Relaxed structures: P63/mmc Ti2AlC(0001) on I4/mcm W5Si3(101)

12 cells of Ti2AlC(0001) on 2 of W5Si3(101), with [1-210] along [010]; the film is strained by +4.8% and +2.0% in the plane and −1.7% along its normal. The learned potential PET-MAD placed the film on the substrate, for up to three pairs of terminations. DFT then relaxed up to 6 Å on each side of the interface, with the rest of the substrate held and the rest of the film rigid, and the same atoms of each slab alone.

The interface (24 Al, 24 C, 36 Si, 48 Ti and 60 W atoms), relaxed in r2SCAN+rVV10:
192
Lattice="-6.3779 7.169 0 -8.0583 -7.169 0 0 0 38.4" pbc="T T F"
W -8.419 -3.939 6.756
W -7.579 3.23 6.756
Si -10.803 -3.058 6.928
Si -3.584 -3.058 6.928
Si -11.409 0.553 6.951
Si -4.191 0.553 6.951
W -7.561 -6.396 7.096
W -6.721 0.773 7.096
Si -6.967 -1.905 7.276
W -9.327 -0.98 7.254
W -2.109 -0.98 7.254
Si -6.127 5.264 7.276
W -5.828 -4.195 7.527
W -4.988 2.974 7.527
W -9.378 1.725 7.947
W -2.16 1.725 7.947
W -12.032 -1.409 8.529
W -4.814 -1.409 8.529
Si -7.929 -4.873 9.128
Si -7.089 2.296 9.128
W -9.177 -2.708 9.214
W -8.337 4.461 9.214
W -7.461 -0.238 9.28
W -6.621 6.931 9.28
Si -4.261 -3.777 9.388
Si -3.42 3.392 9.388
W -12.031 1.169 9.524
W -4.813 1.169 9.524
Si -10.048 -0.352 9.728
Si -2.829 -0.352 9.728
W -6.604 -2.997 10.139
W -5.763 4.172 10.139
W -9.168 1.801 10.767
W -1.95 1.801 10.767
Si -12.948 -0.838 11.139
Si -5.73 -0.838 11.139
W -10.963 -2.355 11.42
W -3.745 -2.355 11.42
W -8.291 -0.969 11.522
W -7.451 6.2 11.522
Si -5.113 -4.542 11.555
Si -4.273 2.627 11.555
W -7.445 -5.653 11.65
W -6.605 1.516 11.65
Si -8.727 -3.497 11.895
Si -7.886 3.673 11.895
W -10.972 0.211 12.299
W -3.754 0.211 12.299
W -6.481 -2.895 12.961
W -5.641 4.274 12.961
Si -8.727 0.812 13.365
Si -1.508 0.812 13.365
W -9.998 2.985 13.597
W -2.777 2.995 13.622
W -1.926 -1.712 13.741
Si -12.323 1.865 13.738
Si -5.103 1.857 13.734
W -9.161 -1.725 13.771
W -13.677 -0.323 13.805
W -6.449 -0.325 13.805
Si -11.719 -1.851 14.136
Si -4.484 -1.839 14.114
W -8.274 -4.486 14.476
W -7.429 2.683 14.467
W -10.808 0.311 15.141
W -3.582 0.325 15.169
Si -7.471 -2.35 15.618
Si -6.592 4.823 15.6
W -5.43 -3.826 15.777
W -4.58 3.316 15.769
W -8.21 0.064 15.945
Si -13.151 1.105 15.93
Si -5.94 1.126 15.939
W -1 0.058 15.995
W -9.147 4.692 15.961
W -10.022 -2.359 16.089
Si -9.558 2.216 16.167
Si -2.301 2.263 16.168
W -12.613 -1.26 16.642
W -5.444 -1.252 16.604
W -8.08 -4.4 17.287
W -7.315 2.758 17.316
Si -3.261 -0.802 17.782
W -11.692 1.572 17.942
W -4.445 1.407 17.968
W -8.264 -1.736 18.15
W -9.897 3.901 18.229
Si -5.285 3.883 18.25
W -7.294 5.475 18.159
W -10.746 -3.489 18.332
Si -6.736 0.332 18.336
Si -10.705 -0.9 18.352
W -9.184 1.142 18.398
W -1.798 1.073 18.427
Si -6.101 -3.191 18.475
Si -13.806 0.4 18.483
Ti -7.638 -4.587 20.386
Ti -6.691 -1.567 20.545
Ti -3.466 -1.006 20.467
Ti -10.894 3.147 20.55
Ti -7.856 3.794 20.484
Ti -9.758 -2.104 20.613
Ti -0.553 -0.36 20.64
Ti -11.869 0.265 20.591
Ti -5.701 1.434 20.565
Ti -4.706 4.481 20.627
Ti -2.672 2.044 20.661
Ti -8.721 0.756 20.793
C -5.896 -5.167 21.697
C -7.992 -2.77 21.683
C -4.905 -2.174 21.662
C -1.854 -1.594 21.72
C -13.211 -0.936 21.737
C -3.993 0.807 21.716
C -6.095 3.234 21.658
C -8.961 -5.722 21.759
C -11.082 -3.332 21.796
C -10.146 -0.366 21.799
C -6.982 0.199 21.77
C -9.165 2.609 21.772
Ti -7.239 -6.315 22.833
Ti -9.315 -3.941 22.831
Ti -6.27 -3.375 22.781
Ti -3.196 -2.774 22.816
Ti -5.271 -0.415 22.806
Ti -6.496 4.995 22.826
Ti -11.489 -1.546 22.883
Ti -8.362 -1.009 22.889
Ti -2.261 0.221 22.85
Ti -10.54 1.434 22.871
Ti -7.41 2.048 22.854
Ti -4.386 2.619 22.853
Al -7.625 -4.568 25.084
Al -4.548 -3.97 25.084
Al -9.751 -2.178 25.084
Al -6.674 -1.581 25.084
Al -3.596 -0.983 25.084
Al -0.519 -0.386 25.084
Al -11.877 0.211 25.084
Al -8.8 0.809 25.084
Al -5.722 1.406 25.084
Al -2.645 2.004 25.084
Al -7.848 3.796 25.084
Al -4.771 4.394 25.084
Ti -7.227 -6.353 27.297
Ti -9.353 -3.963 27.297
Ti -6.276 -3.366 27.297
Ti -3.198 -2.768 27.297
Ti -11.479 -1.574 27.297
Ti -8.402 -0.976 27.297
Ti -5.324 -0.379 27.297
Ti -2.247 0.219 27.297
Ti -10.528 1.413 27.297
Ti -7.45 2.011 27.297
Ti -4.372 2.608 27.297
Ti -6.498 4.998 27.297
C -8.962 -5.757 28.423
C -5.885 -5.159 28.423
C -11.088 -3.367 28.423
C -8.011 -2.769 28.423
C -4.933 -2.172 28.423
C -1.856 -1.575 28.423
C -13.214 -0.977 28.423
C -10.137 -0.38 28.423
C -7.059 0.218 28.423
C -3.982 0.815 28.423
C -9.185 2.607 28.423
C -6.108 3.205 28.423
Ti -7.619 -4.561 29.556
Ti -4.541 -3.964 29.556
Ti -9.745 -2.171 29.556
Ti -6.667 -1.574 29.556
Ti -3.59 -0.976 29.556
Ti -0.512 -0.379 29.556
Ti -11.871 0.218 29.556
Ti -8.793 0.816 29.556
Ti -5.716 1.413 29.556
Ti -2.638 2.011 29.556
Ti -7.842 3.803 29.556
Ti -4.764 4.4 29.556
Al -7.22 -6.351 31.75
Al -9.346 -3.961 31.75
Al -6.269 -3.364 31.75
Al -3.191 -2.766 31.75
Al -11.472 -1.572 31.75
Al -8.395 -0.974 31.75
Al -5.317 -0.377 31.75
Al -2.24 0.221 31.75
Al -10.521 1.416 31.75
Al -7.443 2.013 31.75
Al -4.366 2.61 31.75
Al -6.492 5 31.75

The strained slab of P63/mmc Ti2AlC(0001) alone (24 Al, 24 C and 48 Ti atoms), relaxed in r2SCAN+rVV10:
96
Lattice="-6.3779 7.169 0 -8.0583 -7.169 0 0 0 25.6" pbc="T T F"
Ti -7.567 -4.613 7.252
Ti -9.693 -2.224 7.252
Ti -6.615 -1.626 7.252
Ti -3.538 -1.029 7.252
Ti -11.819 0.166 7.252
Ti -8.741 0.763 7.252
Ti -5.664 1.361 7.252
Ti -2.586 1.958 7.252
Ti -10.867 3.153 7.252
Ti -7.79 3.751 7.252
Ti -4.712 4.348 7.252
Ti -6.838 6.738 7.252
C -8.916 -5.814 8.282
C -11.042 -3.424 8.282
C -7.965 -2.827 8.282
C -4.887 -2.229 8.282
C -13.168 -1.034 8.282
C -10.091 -0.437 8.282
C -7.013 0.16 8.282
C -3.935 0.758 8.282
C -12.216 1.953 8.282
C -9.139 2.55 8.282
C -6.061 3.148 8.282
C -8.187 5.537 8.282
Ti -9.308 -4.021 9.46
Ti -6.23 -3.424 9.46
Ti -11.434 -1.632 9.46
Ti -8.356 -1.034 9.46
Ti -5.278 -0.437 9.46
Ti -2.201 0.161 9.46
Ti -13.559 0.758 9.46
Ti -10.482 1.355 9.46
Ti -7.404 1.953 9.46
Ti -4.327 2.55 9.46
Ti -9.53 4.343 9.46
Ti -6.453 4.94 9.46
Al -7.588 -4.632 11.676
Al -9.714 -2.242 11.676
Al -6.636 -1.645 11.676
Al -3.559 -1.047 11.676
Al -11.84 0.147 11.676
Al -8.762 0.745 11.676
Al -5.685 1.342 11.676
Al -2.607 1.94 11.676
Al -10.888 3.135 11.676
Al -7.811 3.732 11.676
Al -4.733 4.329 11.676
Al -6.859 6.719 11.676
Ti -9.316 -4.027 13.889
Ti -6.238 -3.43 13.889
Ti -11.442 -1.638 13.889
Ti -8.364 -1.04 13.889
Ti -5.286 -0.443 13.889
Ti -2.209 0.155 13.889
Ti -13.568 0.752 13.889
Ti -10.49 1.349 13.889
Ti -7.412 1.947 13.889
Ti -4.335 2.544 13.889
Ti -9.538 4.336 13.889
Ti -6.461 4.934 13.889
C -8.925 -5.821 15.014
C -11.051 -3.431 15.014
C -7.973 -2.834 15.014
C -4.896 -2.236 15.014
C -13.177 -1.041 15.014
C -10.099 -0.444 15.014
C -7.022 0.153 15.014
C -3.944 0.751 15.014
C -12.225 1.946 15.014
C -9.148 2.543 15.014
C -6.07 3.141 15.014
C -8.196 5.53 15.014
Ti -7.581 -4.625 16.148
Ti -9.707 -2.235 16.148
Ti -6.63 -1.638 16.148
Ti -3.552 -1.041 16.148
Ti -11.833 0.154 16.148
Ti -8.756 0.752 16.148
Ti -5.678 1.349 16.148
Ti -2.601 1.946 16.148
Ti -10.882 3.141 16.148
Ti -7.804 3.739 16.148
Ti -4.727 4.336 16.148
Ti -6.853 6.726 16.148
Al -9.309 -4.025 18.341
Al -6.231 -3.428 18.341
Al -11.435 -1.636 18.341
Al -8.357 -1.038 18.341
Al -5.28 -0.441 18.341
Al -2.202 0.157 18.341
Al -13.561 0.754 18.341
Al -10.483 1.351 18.341
Al -7.406 1.949 18.341
Al -4.328 2.546 18.341
Al -9.532 4.339 18.341
Al -6.454 4.936 18.341

The interface (24 Al, 24 C, 36 Si, 48 Ti and 60 W atoms), relaxed in r2SCAN+rVV10:
192
Lattice="-6.3779 7.169 0 -8.0583 -7.169 0 0 0 38.4" pbc="T T F"
W -12.196 -1.437 6.574
W -4.978 -1.437 6.574
Si -11.297 0.839 7.048
Si -4.079 0.839 7.048
W -8.341 -4.058 7.092
W -7.501 3.111 7.092
Si -10.695 -3.228 7.346
Si -9.855 3.942 7.346
W -7.406 -6.56 7.487
W -6.566 0.61 7.487
W -9.525 -0.954 7.603
W -2.307 -0.954 7.603
Si -7.187 -1.914 7.767
Si -6.347 5.255 7.767
W -5.855 -4.089 7.874
W -5.015 3.08 7.874
W -9.319 1.664 8.391
W -2.1 1.664 8.391
W -12.075 -1.409 9.038
W -4.857 -1.409 9.038
Si -7.906 -4.857 9.475
Si -7.065 2.312 9.475
W -9.2 -2.684 9.613
W -8.36 4.485 9.613
W -7.449 -0.222 9.716
W -6.609 6.947 9.716
Si -10.651 3.366 9.782
Si -3.433 3.366 9.782
W -12.04 1.173 9.926
W -4.822 1.173 9.926
Si -10.044 -0.34 10.14
Si -2.826 -0.34 10.14
W -6.613 -3.002 10.558
W -5.773 4.167 10.558
W -9.17 1.805 11.202
W -1.952 1.805 11.202
Si -12.975 -0.846 11.613
Si -5.757 -0.846 11.613
W -10.972 -2.369 11.836
W -3.754 -2.369 11.836
Si -5.118 -4.553 11.952
W -8.307 -0.968 11.952
W -1.088 -0.968 11.952
Si -4.277 2.616 11.952
W -7.445 -5.653 12.068
W -6.605 1.516 12.068
Si -8.727 -3.497 12.312
Si -7.886 3.673 12.312
W -10.972 0.211 12.716
W -3.754 0.211 12.716
W -6.481 -2.895 13.378
W -5.641 4.274 13.378
Si -8.734 0.813 13.797
Si -1.52 0.817 13.785
W -2.784 2.988 14.04
Si -5.122 1.849 14.132
Si -12.33 1.867 14.144
W -10.008 2.984 14.053
W -9.184 -1.723 14.171
W -1.937 -1.715 14.158
W -13.704 -0.313 14.243
W -6.497 -0.324 14.287
Si -11.742 -1.821 14.539
Si -4.497 -1.812 14.519
W -8.29 -4.468 14.872
W -7.434 2.696 14.894
W -10.819 0.329 15.587
W -3.602 0.344 15.592
Si -7.44 -2.298 15.979
Si -6.584 4.84 15.991
W -4.594 3.311 16.119
W -5.443 -3.799 16.172
Si -13.17 1.123 16.336
W -2.793 -2.474 16.365
W -10.068 -2.417 16.415
W -1.034 0.082 16.41
Si -5.98 1.116 16.358
W -8.306 0.084 16.454
Si -9.661 2.17 16.823
Si -2.393 2.174 16.83
W -12.647 -1.208 17.121
W -5.384 -1.25 17.157
W -8.159 -4.38 17.603
W -7.436 2.679 17.743
Si -3.079 -0.516 18.123
W -4.536 1.509 18.34
W -11.758 1.633 18.319
W -8.272 -1.82 18.442
Si -10.491 -0.615 18.448
Si -5.425 3.912 18.486
W -7.326 5.481 18.48
W -10.961 -3.297 18.616
W -9.944 3.957 18.592
Si -7.7 -6.628 18.711
Si -6.915 0.347 18.684
Si -6.165 -3.175 18.783
Ti -7.741 -4.52 20.585
Ti -8.979 0.887 20.57
Ti -6.827 -1.489 20.738
Ti -3.697 -0.993 20.656
Ti -12.056 0.278 20.715
Ti -5.88 1.522 20.743
Ti -2.841 2.063 20.706
Ti -8 3.872 20.711
Ti -4.708 -3.945 20.795
Ti -9.868 -2.081 20.777
Ti -0.68 -0.383 20.849
Ti -4.893 4.494 20.823
C -9.129 -5.688 21.82
C -10.291 -0.29 21.839
C -6.065 -5.133 21.899
C -11.232 -3.322 21.921
C -8.15 -2.711 21.876
C -5.081 -2.113 21.887
C -2.034 -1.542 21.926
C -13.372 -0.908 21.909
C -7.234 0.292 21.862
C -4.155 0.865 21.861
C -9.341 2.642 21.874
C -6.262 3.281 21.881
Ti -7.408 -6.282 22.993
Ti -9.488 -3.922 22.96
Ti -6.445 -3.323 22.973
Ti -3.361 -2.722 23.011
Ti -11.625 -1.51 23.006
Ti -8.559 -0.88 22.972
Ti -5.471 -0.327 22.971
Ti -2.439 0.286 22.982
Ti -10.673 1.451 22.976
Ti -7.623 2.059 22.964
Ti -4.526 2.656 23.01
Ti -6.659 5.032 23.036
Al -7.795 -4.519 25.23
Al -4.718 -3.922 25.23
Al -9.921 -2.13 25.23
Al -6.844 -1.532 25.23
Al -3.766 -0.935 25.23
Al -0.689 -0.337 25.23
Al -12.047 0.26 25.23
Al -8.97 0.858 25.23
Al -5.892 1.455 25.23
Al -2.815 2.052 25.23
Al -8.018 3.845 25.23
Al -4.941 4.442 25.23
Ti -7.397 -6.304 27.443
Ti -9.523 -3.915 27.443
Ti -6.446 -3.317 27.443
Ti -3.368 -2.72 27.443
Ti -11.649 -1.525 27.443
Ti -8.572 -0.928 27.443
Ti -5.494 -0.33 27.443
Ti -2.417 0.267 27.443
Ti -10.698 1.462 27.443
Ti -7.62 2.06 27.443
Ti -4.543 2.657 27.443
Ti -6.668 5.047 27.443
C -9.133 -5.708 28.569
C -6.055 -5.111 28.569
C -11.258 -3.318 28.569
C -8.181 -2.721 28.569
C -5.103 -2.123 28.569
C -2.026 -1.526 28.569
C -13.384 -0.929 28.569
C -10.307 -0.331 28.569
C -7.229 0.266 28.569
C -4.152 0.864 28.569
C -9.355 2.656 28.569
C -6.278 3.253 28.569
Ti -7.789 -4.513 29.702
Ti -4.711 -3.915 29.702
Ti -9.915 -2.123 29.702
Ti -6.837 -1.525 29.702
Ti -3.76 -0.928 29.702
Ti -0.682 -0.33 29.702
Ti -12.041 0.267 29.702
Ti -8.963 0.864 29.702
Ti -5.886 1.462 29.702
Ti -2.808 2.059 29.702
Ti -8.012 3.851 29.702
Ti -4.934 4.449 29.702
Al -7.391 -6.302 31.896
Al -9.516 -3.913 31.896
Al -6.439 -3.315 31.896
Al -3.361 -2.718 31.896
Al -11.642 -1.523 31.896
Al -8.565 -0.926 31.896
Al -5.487 -0.328 31.896
Al -2.41 0.269 31.896
Al -10.691 1.464 31.896
Al -7.613 2.062 31.896
Al -4.536 2.659 31.896
Al -6.662 5.049 31.896

The interface (24 Al, 24 C, 36 Si, 48 Ti and 60 W atoms), relaxed in r2SCAN+rVV10:
192
Lattice="-6.3779 7.169 0 -8.0583 -7.169 0 0 0 38.4" pbc="T T F"
Si -11.358 0.499 6.696
Si -4.14 0.499 6.696
Si -10.638 -3.115 6.887
Si -9.798 4.054 6.887
W -7.47 -6.614 7.007
W -6.63 0.555 7.007
W -9.298 -0.918 7.109
W -2.08 -0.918 7.109
W -5.75 -4.333 7.339
Si -7.069 -2.124 7.277
W -4.91 2.836 7.339
Si -6.229 5.045 7.277
W -9.392 1.658 7.842
W -2.174 1.658 7.842
W -12.055 -1.418 8.325
W -4.837 -1.419 8.325
Si -7.926 -4.871 8.775
Si -7.086 2.299 8.775
W -9.175 -2.702 9.093
W -8.334 4.467 9.093
Si -4.254 -3.769 9.197
W -7.416 -0.255 9.162
Si -3.414 3.4 9.197
W -6.576 6.914 9.162
W -12.006 1.165 9.346
W -4.788 1.165 9.346
Si -10.058 -0.366 9.544
Si -2.84 -0.366 9.544
W -6.613 -3.022 9.929
W -5.773 4.147 9.929
W -9.174 1.792 10.583
W -1.956 1.792 10.583
Si -12.953 -0.863 11.003
Si -5.735 -0.864 11.003
W -10.969 -2.364 11.246
W -3.751 -2.364 11.246
W -7.445 -5.655 11.45
Si -5.115 -4.547 11.374
W -8.303 -0.962 11.364
W -1.085 -0.962 11.364
W -6.605 1.514 11.45
Si -4.275 2.623 11.374
Si -8.727 -3.497 11.72
Si -7.886 3.673 11.72
W -10.972 0.211 12.124
W -3.754 0.211 12.124
W -6.481 -2.895 12.787
W -5.641 4.274 12.787
Si -8.727 0.812 13.19
Si -1.508 0.812 13.19
W -10.008 2.969 13.435
W -2.79 2.969 13.435
Si -5.958 -5.3 13.551
W -9.147 -1.716 13.551
W -1.929 -1.716 13.551
W -13.692 -0.3 13.646
W -6.464 -0.311 13.632
Si -5.118 1.869 13.551
Si -11.702 -1.832 13.894
Si -4.462 -1.844 13.904
W -8.281 -4.485 14.261
W -7.44 2.698 14.316
W -3.591 0.334 14.947
W -10.796 0.318 14.955
Si -7.449 -2.35 15.415
Si -6.638 4.828 15.443
W -5.416 -3.844 15.568
W -4.589 3.35 15.611
Si -6.786 -6.029 15.738
W -10.013 -2.496 15.773
W -8.219 0.045 15.818
W -1.014 0.046 15.82
Si -5.943 1.156 15.764
W -2.789 -2.42 15.872
Si -9.523 2.233 16.018
Si -2.365 2.191 16.038
W -5.381 -1.235 16.341
W -12.658 -1.275 16.383
W -8.176 -4.349 17.063
W -7.256 2.847 17.178
Si -10.357 -0.805 17.571
W -11.613 1.394 17.7
W -4.486 1.497 17.839
W -8.064 -1.742 17.992
Si -3.161 -0.847 17.994
W -10.716 -3.251 18.101
W -10.146 3.709 18.127
W -7.201 5.425 18.087
Si -7.716 -6.623 18.17
Si -6.706 0.533 18.328
W -9.025 1.087 18.316
W -1.993 1.329 18.383
Si -5.205 3.877 18.417
Si -6.4 -3.8 18.706
W -5.425 -1.492 18.775
W -12.384 -0.94 19.057
Ti -8.438 -3.582 20.49
Ti -10.288 -1.276 20.478
Ti -6.585 2.361 20.482
Ti -3.496 2.949 20.527
Ti -7.506 -0.558 20.631
Ti -4.433 0.092 20.605
Ti -12.725 1.338 20.587
Ti -8.796 4.808 20.555
Ti -1.319 0.526 20.711
Ti -9.681 1.865 20.677
Ti -5.844 5.238 20.718
Ti -5.364 -2.985 20.829
C -12.303 -0.631 21.473
C -8.068 -5.365 21.73
C -10.175 -3.02 21.697
C -6.168 0.635 21.749
C -8.298 3.01 21.702
C -5.233 3.532 21.745
C -7.132 -2.38 21.823
C -4.047 -1.741 21.844
C -9.214 0.025 21.776
C -3.069 1.201 21.791
C -11.391 2.37 21.839
C -7.409 5.946 21.861
Ti -9.791 -4.754 22.846
Ti -11.919 -2.376 22.758
Ti -14.018 -0.011 22.846
Ti -11.005 0.528 22.811
Ti -6.775 -4.179 22.914
Ti -8.849 -1.809 22.86
Ti -5.791 -1.14 22.917
Ti -2.721 -0.582 22.919
Ti -7.894 1.232 22.875
Ti -4.828 1.815 22.853
Ti -10.007 3.593 22.925
Ti -6.991 4.132 22.886
Al -8.449 -3.567 25.11
Al -5.371 -2.97 25.11
Al -10.575 -1.178 25.11
Al -7.497 -0.58 25.11
Al -4.42 0.017 25.11
Al -1.342 0.615 25.11
Al -12.701 1.212 25.11
Al -9.623 1.809 25.11
Al -6.545 2.407 25.11
Al -3.468 3.004 25.11
Al -8.671 4.796 25.11
Al -5.594 5.394 25.11
Ti -9.8 -4.768 27.323
Ti -6.722 -4.171 27.323
Ti -11.926 -2.378 27.323
Ti -8.848 -1.781 27.323
Ti -5.771 -1.183 27.323
Ti -2.693 -0.586 27.323
Ti -14.052 0.011 27.323
Ti -10.974 0.609 27.323
Ti -7.896 1.206 27.323
Ti -4.819 1.804 27.323
Ti -10.022 3.596 27.323
Ti -6.945 4.193 27.323
C -8.064 -5.365 28.449
C -10.19 -2.975 28.449
C -7.112 -2.378 28.449
C -4.035 -1.78 28.449
C -12.316 -0.586 28.449
C -9.238 0.012 28.449
C -6.161 0.609 28.449
C -3.083 1.207 28.449
C -11.364 2.401 28.449
C -8.287 2.999 28.449
C -5.209 3.596 28.449
C -7.335 5.986 28.449
Ti -8.456 -3.573 29.582
Ti -5.379 -2.976 29.582
Ti -10.582 -1.183 29.582
Ti -7.505 -0.586 29.582
Ti -4.427 0.012 29.582
Ti -1.349 0.609 29.582
Ti -12.708 1.206 29.582
Ti -9.631 1.804 29.582
Ti -6.553 2.401 29.582
Ti -3.475 2.999 29.582
Ti -8.679 4.791 29.582
Ti -5.601 5.388 29.582
Al -9.802 -4.775 31.775
Al -6.725 -4.177 31.775
Al -11.928 -2.385 31.775
Al -8.851 -1.788 31.775
Al -5.773 -1.19 31.775
Al -2.696 -0.593 31.775
Al -14.054 0.005 31.775
Al -10.977 0.602 31.775
Al -7.899 1.2 31.775
Al -4.822 1.797 31.775
Al -10.025 3.589 31.775
Al -6.948 4.187 31.775
